Relaxed structures from a DFT study of these cases:
- a layer of atomic F on the Al/Sc-terminated Al3Sc(111) surface; 4.6 F atoms/nm²
- subsurface interstitial F under the Al/Sc-terminated Al3Sc(111) surface
- inward diffusion of F at the Al/Sc-terminated Al3Sc(111) surface
- outward diffusion of F at the Al/Sc-terminated Al3Sc(111) surface
- the transition state for diffusion of F into the Al/Sc-terminated Al3Sc(111) surface

They can include metastable forms, forms that only their symmetry keeps from distorting, and reference structures, such as a clean host or a free molecule. Many lattices were held, and may come from another functional. Learned potentials proposed many of the starting structures, and made any amorphous part.

A slab (54 Al, 4 F and 18 Sc atoms), relaxed in rev-vdW-DF2 with the first 24 atoms held:
76
Lattice="10.0212 0 0 -5.0106 8.6786 0 0 0 25.3" pbc="T T F"
Sc 3.34 0 5.5
Al 8.351 0 5.5
Al 0.835 1.446 5.5
Al 5.846 1.446 5.5
Sc -1.67 2.893 5.5
Al 3.34 2.893 5.5
Al 0.835 4.339 5.5
Al 5.846 4.339 5.5
Al -1.67 5.786 5.5
Sc 3.34 5.786 5.5
Al -4.176 7.232 5.5
Al 0.835 7.232 5.5
Al 1.67 0 7.862
Sc 6.681 0 7.862
Al -0.835 1.446 7.862
Al 4.176 1.446 7.862
Sc 1.67 2.893 7.862
Al 6.681 2.893 7.862
Al -0.835 4.339 7.862
Al 4.175 4.339 7.862
Sc -3.34 5.786 7.862
Al 1.67 5.786 7.862
Al -0.835 7.232 7.862
Al 4.175 7.232 7.862
Sc 0.004 0.005 10.243
Al 5.021 0.002 10.235
Al 2.503 1.458 10.23
Al 7.521 1.451 10.235
Al 0.005 2.896 10.241
Al -2.505 4.345 10.244
Al 2.51 4.351 10.231
Sc 0.003 5.793 10.246
Al 5.015 5.791 10.246
Al -2.505 7.234 10.224
Al 2.507 7.242 10.249
Sc 5.017 2.897 10.253
Sc 3.337 0.009 12.579
Al 8.354 0.005 12.611
Al 0.826 1.437 12.605
Al 5.861 1.438 12.608
Al 3.337 2.904 12.591
Sc 8.347 2.894 12.636
Al 5.84 4.342 12.628
Al 0.839 4.352 12.589
Al -1.678 5.79 12.598
Sc 3.345 5.789 12.643
Al -4.17 7.236 12.604
Al 0.832 7.233 12.618
Al 4.183 1.502 14.932
Sc 1.645 2.882 14.904
Al -0.792 4.417 14.93
Al -0.854 7.249 14.943
Al 1.731 0.002 14.996
Al -0.835 1.496 15.034
Al 1.722 5.787 15.038
Sc 6.664 5.798 14.971
Al 4.203 7.302 14.982
Sc 1.676 8.675 14.991
Al 6.701 2.898 15.056
Al 4.165 4.365 15.065
Al 4.838 0.027 17.143
Al -2.255 4.402 17.235
Al 2.66 1.475 17.257
Al 2.485 4.265 17.333
Sc 0.06 0.1 17.378
Al 7.517 1.418 17.4
Sc 0.104 5.89 17.374
Al 0.015 3.032 17.459
Sc 5.084 2.963 17.463
Al 4.976 5.916 17.514
Al -2.496 7.259 17.492
Al 2.659 7.295 17.535
F 0.255 1.749 18.759
F 6.433 1.953 18.78
F 5.399 4.642 18.768
F 1.393 6.86 18.791

A slab (54 Al, 4 F and 18 Sc atoms), relaxed in rev-vdW-DF2 with the first 24 atoms held:
76
Lattice="10.0212 0 0 -5.0106 8.6786 0 0 0 25.3" pbc="T T F"
Sc 3.34 0 5.5
Al 8.351 0 5.5
Al 0.835 1.446 5.5
Al 5.846 1.446 5.5
Sc -1.67 2.893 5.5
Al 3.34 2.893 5.5
Al 0.835 4.339 5.5
Al 5.846 4.339 5.5
Al -1.67 5.786 5.5
Sc 3.34 5.786 5.5
Al -4.176 7.232 5.5
Al 0.835 7.232 5.5
Al 1.67 0 7.862
Sc 6.681 0 7.862
Al -0.835 1.446 7.862
Al 4.176 1.446 7.862
Sc 1.67 2.893 7.862
Al 6.681 2.893 7.862
Al -0.835 4.339 7.862
Al 4.175 4.339 7.862
Sc -3.34 5.786 7.862
Al 1.67 5.786 7.862
Al -0.835 7.232 7.862
Al 4.175 7.232 7.862
Sc 0.008 0.002 10.24
Al 5.017 0.004 10.234
Al 2.505 1.455 10.233
Al 7.521 1.455 10.229
Al 0.005 2.897 10.241
Al 2.51 4.348 10.229
Sc -0.002 5.793 10.24
Al 5.019 5.79 10.25
Al -2.502 7.238 10.229
Al 2.506 7.238 10.242
Sc 5.016 2.902 10.256
Al -2.507 4.35 10.25
Sc 3.344 0.008 12.604
Al 8.362 0.003 12.587
Al 0.826 1.432 12.599
Al 5.856 1.45 12.598
Al 3.337 2.903 12.594
Sc 8.346 2.896 12.636
Al 5.846 4.342 12.648
Al 0.831 4.351 12.589
Al -1.686 5.794 12.618
Sc 3.345 5.784 12.637
Al -4.161 7.224 12.617
Al 0.825 7.217 12.598
Sc 1.627 2.875 14.887
Al -0.811 4.405 14.95
Sc 1.676 8.635 14.89
Al 1.732 0.005 15.018
Al -0.852 1.475 15.005
Al 4.213 1.505 14.952
Al 1.703 5.784 15.008
Sc 6.677 5.782 15.041
Al -0.858 7.284 15.015
Al 4.221 7.289 14.951
Al 6.712 2.89 15.069
Al 4.158 4.359 15.067
Al 4.976 0.201 17.278
Al 7.518 1.333 17.288
Al 2.702 1.52 17.272
Al 2.414 4.278 17.283
Sc 0.061 0.15 17.376
Al -0.026 3.042 17.446
Sc 0.103 5.911 17.378
Sc 5.12 3.081 17.515
Al -2.293 4.473 17.491
Al 5.011 6.037 17.485
Al 2.645 7.291 17.454
Al -2.449 7.323 17.556
F 0.397 1.768 18.724
F 1.349 6.987 18.736
F 6.829 3.578 18.777
F 4.72 4.817 18.782

A slab (54 Al, 4 F and 18 Sc atoms), relaxed in rev-vdW-DF2 with the first 24 atoms held:
76
Lattice="10.0212 0 0 -5.0106 8.6786 0 0 0 25.3" pbc="T T F"
Sc 3.34 0 5.5
Al 8.351 0 5.5
Al 0.835 1.446 5.5
Al 5.846 1.446 5.5
Sc -1.67 2.893 5.5
Al 3.34 2.893 5.5
Al 0.835 4.339 5.5
Al 5.846 4.339 5.5
Al -1.67 5.786 5.5
Sc 3.34 5.786 5.5
Al -4.176 7.232 5.5
Al 0.835 7.232 5.5
Al 1.67 0 7.862
Sc 6.681 0 7.862
Al -0.835 1.446 7.862
Al 4.176 1.446 7.862
Sc 1.67 2.893 7.862
Al 6.681 2.893 7.862
Al -0.835 4.339 7.862
Al 4.175 4.339 7.862
Sc -3.34 5.786 7.862
Al 1.67 5.786 7.862
Al -0.835 7.232 7.862
Al 4.175 7.232 7.862
Sc 0.007 0.002 10.25
Al 5.022 0.001 10.24
Al 2.505 1.451 10.231
Al 7.523 1.456 10.23
Al 0.007 2.899 10.245
Al -2.505 4.345 10.247
Al 2.507 4.344 10.225
Sc -0.001 5.792 10.243
Al 5.022 5.789 10.246
Al -2.503 7.233 10.231
Al 2.506 7.239 10.233
Sc 5.017 2.899 10.251
Sc 3.334 0.005 12.611
Al 8.346 0.007 12.587
Al 0.827 1.435 12.615
Al 5.853 1.453 12.6
Sc -1.664 2.892 12.639
Al 3.328 2.895 12.579
Al 5.854 4.346 12.632
Al 0.829 4.354 12.593
Al -1.688 5.791 12.617
Sc 3.333 5.787 12.608
Al -4.162 7.219 12.626
Al 0.829 7.22 12.603
Al 4.231 1.486 14.921
Sc 1.639 2.899 14.907
Al 4.223 7.298 14.934
Sc 1.667 8.647 14.914
Al 4.174 4.308 14.951
Al -0.805 4.393 14.975
Al 1.768 5.783 15.041
Al -0.821 7.242 14.969
Al 1.753 0.008 15.081
Al -0.834 1.447 15.052
Al 6.75 2.893 15.053
Sc -3.34 5.794 15.069
Al 2.74 1.562 17.188
Al 4.749 5.825 17.195
Al 4.949 0.141 17.299
Al 7.537 1.377 17.33
Sc 5.137 2.996 17.384
Al 2.542 4.222 17.391
Sc 0.116 5.839 17.352
Al 2.619 7.37 17.442
Sc 0.104 0.036 17.48
Al -0.031 3 17.476
Al -2.323 7.224 17.521
Al -2.337 4.407 17.556
F 0.481 1.735 18.722
F 1.457 6.812 18.731
F 6.422 3.946 18.807
F -3.484 7.809 18.799

A slab (54 Al, 4 F and 18 Sc atoms), relaxed in rev-vdW-DF2 with the first 24 atoms held:
76
Lattice="10.0212 0 0 -5.0106 8.6786 0 0 0 25.3" pbc="T T F"
Sc 3.34 0 5.5
Al 8.351 0 5.5
Al 0.835 1.446 5.5
Al 5.846 1.446 5.5
Sc -1.67 2.893 5.5
Al 3.34 2.893 5.5
Al 0.835 4.339 5.5
Al 5.846 4.339 5.5
Al -1.67 5.786 5.5
Sc 3.34 5.786 5.5
Al -4.176 7.232 5.5
Al 0.835 7.232 5.5
Al 1.67 0 7.862
Sc 6.681 0 7.862
Al -0.835 1.446 7.862
Al 4.176 1.446 7.862
Sc 1.67 2.893 7.862
Al 6.681 2.893 7.862
Al -0.835 4.339 7.862
Al 4.175 4.339 7.862
Sc -3.34 5.786 7.862
Al 1.67 5.786 7.862
Al -0.835 7.232 7.862
Al 4.175 7.232 7.862
Sc 0.008 0.002 10.242
Al 5.018 0.002 10.232
Al 2.501 1.455 10.239
Al 7.522 1.455 10.227
Al 0.007 2.898 10.244
Al -2.504 4.346 10.248
Al 2.508 4.347 10.232
Sc 0.001 5.79 10.246
Al 5.022 5.789 10.249
Al -2.502 7.232 10.23
Al 2.508 7.236 10.235
Sc 5.012 2.902 10.251
Al 8.364 0.003 12.573
Al 0.836 1.437 12.612
Al 5.849 1.445 12.573
Sc -1.668 2.891 12.635
Al 3.329 2.902 12.604
Al 0.845 4.337 12.608
Al 5.851 4.344 12.632
Al -1.681 5.79 12.621
Sc 3.338 5.79 12.625
Al -4.16 7.218 12.613
Al 0.831 7.213 12.6
Sc -1.66 8.675 12.604
Al 4.201 1.491 14.923
Sc 1.687 8.645 14.852
Al 1.692 0.013 14.967
Al 9.163 1.477 15.022
Sc 1.657 2.88 14.969
Al 6.697 2.875 15.005
Al -0.771 4.405 14.958
Al 4.16 4.359 15.008
Sc -3.31 5.778 15.047
Al 4.219 7.269 14.956
Al 1.737 5.788 15.09
Al -0.852 7.285 15.057
Al 5.031 0.221 17.159
Al 2.684 1.405 17.32
Al 7.474 1.36 17.301
Sc 0.024 0.104 17.353
Sc 5.07 2.99 17.362
Al -2.383 4.143 17.357
Al 2.551 4.281 17.423
Al 4.868 5.949 17.355
Al 0.025 3.024 17.484
Sc 0.014 5.856 17.468
Al -2.579 7.323 17.484
Al 2.592 7.33 17.455
F 6.376 4.07 18.699
F 1.335 6.958 18.743
F 0.247 1.73 18.756
F -1.533 6.579 18.784

A slab (54 Al, 4 F and 18 Sc atoms), relaxed in rev-vdW-DF2 with the first 24 atoms held:
76
Lattice="10.0212 0 0 -5.0106 8.6786 0 0 0 25.3" pbc="T T F"
Sc 3.34 0 5.5
Al 8.351 0 5.5
Al 0.835 1.446 5.5
Al 5.846 1.446 5.5
Sc -1.67 2.893 5.5
Al 3.34 2.893 5.5
Al 0.835 4.339 5.5
Al 5.846 4.339 5.5
Al -1.67 5.786 5.5
Sc 3.34 5.786 5.5
Al -4.176 7.232 5.5
Al 0.835 7.232 5.5
Al 1.67 0 7.862
Sc 6.681 0 7.862
Al -0.835 1.446 7.862
Al 4.176 1.446 7.862
Sc 1.67 2.893 7.862
Al 6.681 2.893 7.862
Al -0.835 4.339 7.862
Al 4.175 4.339 7.862
Sc -3.34 5.786 7.862
Al 1.67 5.786 7.862
Al -0.835 7.232 7.862
Al 4.175 7.232 7.862
Sc 0.009 0.001 10.243
Al 2.504 1.449 10.234
Al 7.523 1.452 10.232
Al 0.006 2.896 10.242
Sc 5.012 2.896 10.248
Al -2.505 4.339 10.241
Al 2.506 4.342 10.236
Sc 0 5.788 10.25
Al 5.016 5.787 10.241
Al -2.505 7.227 10.231
Al 2.508 7.233 10.234
Al 0.006 8.677 10.23
Al 8.362 0.002 12.582
Al 0.846 1.442 12.61
Al 5.848 1.453 12.602
Sc -1.655 2.892 12.621
Al 3.342 2.896 12.612
Al 0.828 4.354 12.629
Al 5.857 4.354 12.607
Al -1.672 5.793 12.63
Sc 3.334 5.787 12.614
Al -4.165 7.232 12.622
Al 0.831 7.226 12.603
Sc -1.666 8.677 12.593
Al 6.689 2.849 14.946
Sc 1.696 8.617 14.901
Al 1.736 0.01 15.006
Al 9.184 1.445 15
Al 4.21 1.46 14.957
Sc 1.623 2.886 14.974
Al 4.151 4.327 14.988
Sc -3.336 5.803 15.021
Al 1.73 5.775 15.046
Al -0.844 7.261 15.022
Al 4.228 7.253 14.962
Al -0.851 4.375 15.055
F 6.37 4.992 17.179
Al 5.046 0.227 17.274
Al 2.752 1.535 17.341
Al 7.562 1.529 17.271
Sc 0.098 0.154 17.382
Sc 5.193 3.075 17.445
Al 2.598 4.247 17.423
Sc 0.137 5.918 17.424
Al 4.668 6.061 17.398
Al -0.024 3.06 17.51
Al -2.336 7.469 17.606
Al 2.555 7.596 17.61
Al -2.153 4.536 18.309
F 0.353 1.762 18.776
F 1.461 6.826 18.848
F 6.496 3.798 19.204

A slab (54 Al, 4 F and 18 Sc atoms), relaxed in rev-vdW-DF2 with the first 24 atoms held:
76
Lattice="10.0212 0 0 -5.0106 8.6786 0 0 0 25.3" pbc="T T F"
Sc 3.34 0 5.5
Al 8.351 0 5.5
Al 0.835 1.446 5.5
Al 5.846 1.446 5.5
Sc -1.67 2.893 5.5
Al 3.34 2.893 5.5
Al 0.835 4.339 5.5
Al 5.846 4.339 5.5
Al -1.67 5.786 5.5
Sc 3.34 5.786 5.5
Al -4.176 7.232 5.5
Al 0.835 7.232 5.5
Al 1.67 0 7.862
Sc 6.681 0 7.862
Al -0.835 1.446 7.862
Al 4.176 1.446 7.862
Sc 1.67 2.893 7.862
Al 6.681 2.893 7.862
Al -0.835 4.339 7.862
Al 4.175 4.339 7.862
Sc -3.34 5.786 7.862
Al 1.67 5.786 7.862
Al -0.835 7.232 7.862
Al 4.175 7.232 7.862
Sc 0 0.02 10.245
Al 5.018 0.006 10.246
Al 2.504 1.453 10.248
Al 7.518 1.454 10.23
Al 0.012 2.898 10.249
Sc 5.013 2.902 10.247
Al 2.507 4.342 10.226
Al -2.508 4.35 10.239
Sc 0.003 5.793 10.246
Al 5.022 5.794 10.233
Al -2.499 7.241 10.23
Al 2.501 7.246 10.239
Al 5.854 7.203 12.528
Sc 3.352 0.007 12.65
Al 8.364 0.004 12.617
Al 5.863 1.45 12.601
Al 3.324 2.902 12.594
Sc 8.34 2.907 12.619
Al 0.827 4.332 12.608
Al 5.851 4.333 12.626
Al -1.678 5.799 12.608
Sc 3.331 5.771 12.607
Al 0.844 7.233 12.604
Al 0.834 1.415 12.674
Al 3.936 7.126 14.938
Sc 6.672 0.002 14.958
Al -0.878 1.539 15.014
Al 4.344 1.583 14.952
Sc 1.686 2.916 14.979
Al -0.807 4.379 14.972
Al 4.187 4.373 15.024
Sc -3.329 5.784 14.976
Al 1.659 5.765 15.022
Al -0.812 7.2 15.022
Al 6.782 2.939 15.082
Al 2.118 0.195 15.219
F -4.425 7.811 15.527
Al 4.979 0.155 17.344
Al -0.107 3.062 17.337
Al 7.643 1.379 17.427
Sc 5.163 2.981 17.43
Al 2.634 4.245 17.403
Sc 0.171 5.864 17.422
Al -2.335 4.502 17.509
Al 4.845 5.87 17.46
Al -2.27 7.197 17.531
Al 2.681 7.392 17.489
Sc 0.17 0.129 17.552
Al 2.706 1.549 17.564
F 6.507 3.943 18.799
F 1.514 6.804 18.783
F 1.472 1.089 18.877

A slab (54 Al, 4 F and 18 Sc atoms), relaxed in rev-vdW-DF2 with the first 24 atoms held:
76
Lattice="10.0212 0 0 -5.0106 8.6786 0 0 0 25.3" pbc="T T F"
Sc 3.34 0 5.5
Al 8.351 0 5.5
Al 0.835 1.446 5.5
Al 5.846 1.446 5.5
Sc -1.67 2.893 5.5
Al 3.34 2.893 5.5
Al 0.835 4.339 5.5
Al 5.846 4.339 5.5
Al -1.67 5.786 5.5
Sc 3.34 5.786 5.5
Al -4.176 7.232 5.5
Al 0.835 7.232 5.5
Al 1.67 0 7.862
Sc 6.681 0 7.862
Al -0.835 1.446 7.862
Al 4.176 1.446 7.862
Sc 1.67 2.893 7.862
Al 6.681 2.893 7.862
Al -0.835 4.339 7.862
Al 4.175 4.339 7.862
Sc -3.34 5.786 7.862
Al 1.67 5.786 7.862
Al -0.835 7.232 7.862
Al 4.175 7.232 7.862
Sc 0.005 0.004 10.244
Al 5.025 0.003 10.245
Al 2.503 1.448 10.23
Al 7.517 1.464 10.222
Sc 5.01 2.896 10.249
Al -2.507 4.343 10.238
Al 2.505 4.34 10.228
Al 5.026 5.788 10.248
Al -2.499 7.233 10.227
Al 2.504 7.23 10.226
Al 0.01 2.898 10.252
Sc -0.001 5.792 10.252
Al 8.276 0.04 12.526
Al 0.837 1.44 12.62
Al 5.829 1.462 12.624
Al 3.315 2.885 12.592
Sc 8.339 2.9 12.638
Al 0.827 4.346 12.621
Al 5.849 4.335 12.614
Al -1.688 5.792 12.607
Sc 3.335 5.777 12.611
Al -4.159 7.232 12.618
Al 0.829 7.224 12.618
Sc -1.67 8.673 12.607
Al 4.138 7.407 14.713
Al 4.169 4.198 14.931
Al -0.816 1.429 15.007
Al 4.203 1.441 14.958
Sc 1.661 2.888 14.973
Al -0.794 4.371 14.968
Sc 6.657 5.752 15.004
Al -0.84 7.195 14.992
Sc 1.646 8.667 14.992
Al 1.781 0.031 15.073
Al 6.78 2.895 15.088
Al 1.783 5.806 15.081
F 4.87 6.664 16.247
Al 4.874 0.137 17.333
Al -0.104 3.045 17.317
Al 7.653 1.389 17.373
Sc 5.127 2.958 17.402
Al 2.618 4.284 17.407
Sc 0.122 5.856 17.395
Sc 0.106 0.044 17.467
Al 2.64 1.586 17.515
Al -2.366 4.445 17.532
Al -2.373 7.16 17.476
Al 2.515 7.424 17.784
Al 4.794 5.875 18.047
F 1.395 1.062 18.779
F 6.537 3.752 18.832
F 1.245 6.844 18.951
